Relaxed structures from a DFT study of interstitial H in amorphous InGaZnO4 of low density (5.24 g/cm³)

They can include metastable forms and reference structures, such as a clean host or a free molecule. Learned potentials proposed many of the starting structures, and made any amorphous part.

A periodic cell (24 Ga, 1 H, 24 In, 96 O and 24 Zn atoms, charge -1), relaxed in HSE06:
169
Lattice="13.4954 0 0 0 13.4954 0 0 0 13.4954" pbc="T T T"
O 9.968 9.633 0.095
O 9.8 1.614 0.176
Zn 11.798 1.897 0.159
O 4.72 11.114 0.16
O 4.477 1.028 0.263
Ga 6.033 7.746 0.311
In 8.975 13.221 0.302
O 1.948 12.644 0.413
O 12.993 0.333 0.646
O 12.78 10.485 0.56
O 6.01 5.926 0.723
O 2.547 6.306 0.679
O 2.046 9.643 0.651
Zn 8.485 2.824 0.82
Ga 0.753 5.928 0.798
Ga 11.072 10.62 1.119
Zn 8.994 8.281 1.198
Zn 3.065 11.155 1.212
In 5.906 12.424 1.158
O 10.649 12.378 1.161
Zn 1.983 3.059 1.338
Zn 0.376 9.196 1.444
O 0.535 4.278 1.485
O 4.675 8.056 1.534
O 3.736 3.693 1.598
In 4.2 5.686 1.802
O 13.442 7.255 1.761
O 7.906 12.321 1.818
Zn 1.056 0.069 1.905
O 11.84 2.239 2.165
In 4.468 1.895 2.312
O 10.349 7.5 2.314
In 11.675 0.156 2.408
O 2.181 1.467 2.64
O 8.731 3.063 2.676
O 5.119 0.001 2.769
Zn 12.966 3.693 2.942
Zn 11.674 6.305 2.898
O 8.521 9.299 2.939
O 6.11 10.791 2.89
Zn 4.797 9.249 3.049
O 11.255 10.241 2.967
O 5.961 3.126 3.072
Ga 7.943 11.008 3.109
O 3.467 10.895 3.239
O 13.29 12.656 3.239
O 11.266 4.52 3.292
Ga 10.432 2.845 3.366
O 0.5 9.738 3.432
Ga 10.178 8.832 3.553
O 10.271 0.893 3.73
Zn 0.702 7.704 3.682
O 4.256 5.761 3.806
Ga 12.758 10.992 3.837
Ga 7.474 2.666 3.96
O 2.483 8.065 4.108
In 4.989 12.03 4.201
Zn 2.227 9.966 4.418
O 9.03 11.736 4.422
O 0.493 3.449 4.55
O 12.814 6.709 4.489
In 1.934 2.081 4.608
Ga 8.95 0.056 4.684
O 3.931 2.511 4.822
In 5.138 4.223 4.765
O 7.495 1.083 4.851
O 5.114 8.535 4.883
O 10.041 3.089 5.272
O 10.38 8.337 5.289
O 7.099 3.83 5.409
In 3.683 7.026 5.398
H 10.449 3.942 5.462
O 6.405 11.123 5.608
O 12.264 11.127 5.599
In 0.821 5.21 5.672
Zn 10.405 11.569 5.903
Ga 6.239 9.339 6.007
O 4.39 12.914 6.007
O 2.091 0.947 6.335
Zn 4.333 1.34 6.275
In 11.94 7.213 6.311
O 2.102 10.644 6.299
O 4.761 5.49 6.448
O 9.77 13.398 6.4
Zn 10.382 1.745 6.677
O 12.286 5.209 6.743
O 7.62 8.377 6.786
Ga 9.398 8.73 6.789
Zn 2.529 12.534 6.834
O 13.438 8.478 7.002
O 12.167 2.06 7.168
In 7.279 3.029 7.245
In 0.064 10.616 7.173
O 2.976 7.815 7.254
O 9.716 10.437 7.345
In 5.701 11.891 7.416
In 0.53 1.255 7.694
O 5.459 2.039 7.652
O 0.922 3.416 7.68
O 5.492 9.713 7.747
Ga 12.583 3.759 7.755
O 10.544 7.728 7.848
In 3.4 9.76 7.881
O 0.795 12.582 7.902
Ga 1.302 7.763 8.003
O 8.841 2 8.056
Zn 8.733 13.418 8.074
Ga 5.106 5.408 8.219
O 3.756 11.849 8.42
O 6.909 13.039 8.511
O 6.816 4.629 8.574
Zn 6.85 8.052 8.559
Zn 1.824 4.607 8.867
O 12.35 10.902 8.852
O 1.633 9.389 9.001
Ga 10.542 10.763 8.969
O 3.772 4.543 9.11
O 0.885 6.366 9.1
O 5.398 6.991 9.151
O 9.917 12.444 9.299
In 5.684 1.095 9.449
O 12.103 3.744 9.538
O 8.419 7.168 9.526
O 13.39 1.043 9.661
Ga 10.18 7.767 9.656
Ga 7.826 5.449 9.938
In 0.07 12.428 9.904
Zn 8.88 2.384 10.081
O 9.198 4.3 10.273
Zn 10.926 4.982 10.331
O 9.944 9.507 10.256
Ga 3.641 12.144 10.279
Ga 12.139 2.099 10.439
O 10.459 1.398 10.636
O 11.505 6.786 10.552
O 7.269 1.512 10.699
O 1.813 3.929 10.749
O 5.199 12.998 10.748
Ga 3.666 3.808 10.821
Ga 1.821 9.705 10.847
O 3.571 10.37 10.842
O 2.297 13.241 10.821
Ga 10.433 13.074 10.941
O 4.455 2.159 10.967
Zn 5.171 6.667 11.013
In 0.144 6.754 10.971
O 6.913 10.523 11.286
O 0.697 11.026 11.313
Zn 7.064 12.465 11.279
O 6.964 5.826 11.492
O 12.135 12.717 11.466
O 1.583 8.084 11.679
O 4.512 4.977 11.945
O 9.123 12.205 11.933
In 8.714 9.957 12.023
Zn 5.175 10.148 12.032
O 12.535 2.811 12.104
Ga 0.706 3.603 12.169
O 4.868 8.11 12.315
In 5.967 1.62 12.404
O 0.22 5.437 12.539
In 2.801 0.661 12.59
Ga 6.182 4.802 12.788
O 1.742 2.372 13.049
In 13.492 12.09 13.014
O 6.968 13.421 13.084
O 6.941 3.234 13.28
In 3.048 8.114 13.389
O 7.623 8.444 13.405

A periodic cell (24 Ga, 24 In, 96 O and 24 Zn atoms), relaxed in r2SCAN:
168
Lattice="13.4954 0 0 0 13.4954 0 0 0 13.4954" pbc="T T T"
O 9.938 9.543 0.045
Zn 11.74 1.699 0.114
O 4.627 11.104 0.127
O 9.762 1.543 0.201
O 4.508 0.93 0.302
Ga 5.987 7.728 0.317
In 8.9 13.153 0.268
O 1.917 12.556 0.482
O 12.763 10.34 0.618
O 12.959 0.215 0.679
Ga 0.705 5.904 0.737
O 2.493 6.266 0.705
O 1.98 9.536 0.729
Zn 8.463 2.773 0.814
O 6.038 5.921 0.784
O 0.594 4.072 0.988
Ga 11.034 10.502 1.103
O 10.585 12.259 1.071
In 5.787 12.49 1.107
Zn 2.145 2.9 1.202
Zn 8.896 8.295 1.194
Zn 3.009 11.059 1.239
O 3.79 3.673 1.606
O 4.609 7.988 1.554
Zn 0.349 9.088 1.583
In 4.189 5.688 1.832
O 7.796 12.373 1.832
O 13.386 7.093 1.874
Zn 1.018 0.033 1.956
O 11.834 2.063 2.15
O 10.227 7.483 2.32
In 4.496 1.896 2.419
In 11.579 13.469 2.407
Zn 13.159 3.414 2.5
O 2.13 1.476 2.647
O 8.781 3.178 2.649
Zn 11.643 6.329 2.655
O 6.025 10.767 2.839
O 5.072 13.469 2.843
O 8.438 9.309 2.941
O 11.528 4.463 3.004
Zn 4.803 9.22 3.001
O 11.176 10.209 2.979
O 6.011 3.201 3.073
Ga 7.854 11.025 3.093
O 13.236 12.531 3.227
Ga 10.458 2.723 3.267
O 3.367 10.746 3.25
O 10.017 0.806 3.523
O 0.378 9.54 3.547
Ga 10.082 8.814 3.579
Ga 7.539 2.789 3.944
O 4.199 5.715 3.859
Zn 0.538 7.478 3.89
Ga 12.699 10.891 3.879
In 4.867 11.916 4.196
O 0.438 3.478 4.298
O 2.291 7.871 4.318
O 8.912 11.748 4.445
Zn 2.147 9.811 4.461
In 1.957 2.154 4.649
O 12.518 6.532 4.554
Ga 8.796 0.072 4.673
O 4.038 2.409 4.749
In 5.166 4.215 4.819
O 7.321 1.166 4.868
O 5.089 8.551 4.864
O 10.49 3.105 5.091
In 12.184 4.38 5.052
O 10.343 8.385 5.319
O 7.205 3.933 5.405
In 3.759 7.026 5.445
O 6.378 11.096 5.58
O 12.206 11.111 5.635
Zn 5.264 1.234 5.774
Zn 10.356 11.632 5.881
Ga 6.241 9.321 6.007
O 4.459 12.979 5.968
O 1.751 0.805 6.135
O 9.743 0.008 6.321
O 2.14 10.665 6.27
In 11.905 7.285 6.414
O 4.727 5.45 6.511
Zn 10.442 1.852 6.577
O 7.598 8.351 6.803
Ga 9.351 8.818 6.804
Zn 2.563 12.624 6.765
O 0.006 8.486 6.914
O 12.047 5.228 6.959
O 12.213 2.243 7.135
In 0.093 10.662 7.187
In 7.426 3.209 7.298
O 2.983 7.77 7.291
O 9.628 10.541 7.34
In 5.741 11.892 7.416
O 5.66 2.086 7.486
In 0.485 1.241 7.691
O 0.999 3.401 7.811
O 5.502 9.693 7.758
O 10.522 7.862 7.886
In 3.4 9.774 7.867
O 8.976 2.091 8.032
Ga 12.712 3.844 7.952
Ga 1.299 7.791 8.017
O 0.863 12.557 7.969
Zn 8.78 0.029 8.055
Ga 5.079 5.431 8.296
O 3.777 11.874 8.346
O 6.963 13.071 8.497
O 6.819 4.719 8.623
Zn 6.805 8.118 8.615
Ga 10.532 10.827 8.943
O 12.347 10.891 8.857
Zn 1.846 4.606 8.99
O 0.82 6.346 9.018
O 1.599 9.426 8.967
O 3.772 4.572 9.234
O 5.357 7.031 9.199
O 9.987 12.55 9.243
In 5.688 1.186 9.346
O 8.381 7.247 9.589
O 13.326 1.032 9.655
O 12.185 3.808 9.706
Ga 10.147 7.845 9.689
Ga 7.828 5.514 10.003
In 0.093 12.42 9.952
Zn 8.912 2.417 10.092
O 9.912 9.594 10.243
Ga 3.655 12.15 10.2
O 9.201 4.343 10.269
Zn 10.913 5.046 10.348
Ga 12.163 2.116 10.525
O 11.482 6.849 10.52
O 7.266 1.585 10.635
O 10.462 1.437 10.715
O 5.189 13.058 10.658
Ga 1.84 9.702 10.821
O 3.593 10.36 10.753
O 2.265 13.158 10.803
O 4.447 2.184 10.933
O 1.769 4.109 10.943
In 0.125 6.756 10.92
Ga 10.441 13.093 10.938
Ga 3.608 3.819 10.958
Zn 5.135 6.636 11.048
Zn 7.043 12.459 11.149
O 6.856 10.514 11.204
O 0.663 10.947 11.35
O 12.127 12.697 11.508
O 6.943 5.834 11.554
O 1.645 8.045 11.599
O 9.084 12.195 11.854
In 8.662 9.971 11.993
Zn 5.151 10.139 12.018
O 4.492 4.987 12.062
O 12.543 2.746 12.215
In 5.944 1.595 12.35
O 4.833 8.105 12.322
Ga 0.661 3.63 12.381
O 0.018 5.544 12.534
In 2.816 0.49 12.616
O 1.827 2.252 12.937
Ga 6.182 4.782 12.852
O 6.925 13.362 12.986
In 13.457 11.969 13.064
O 6.915 3.187 13.307
In 2.994 8.063 13.349
O 7.528 8.524 13.418
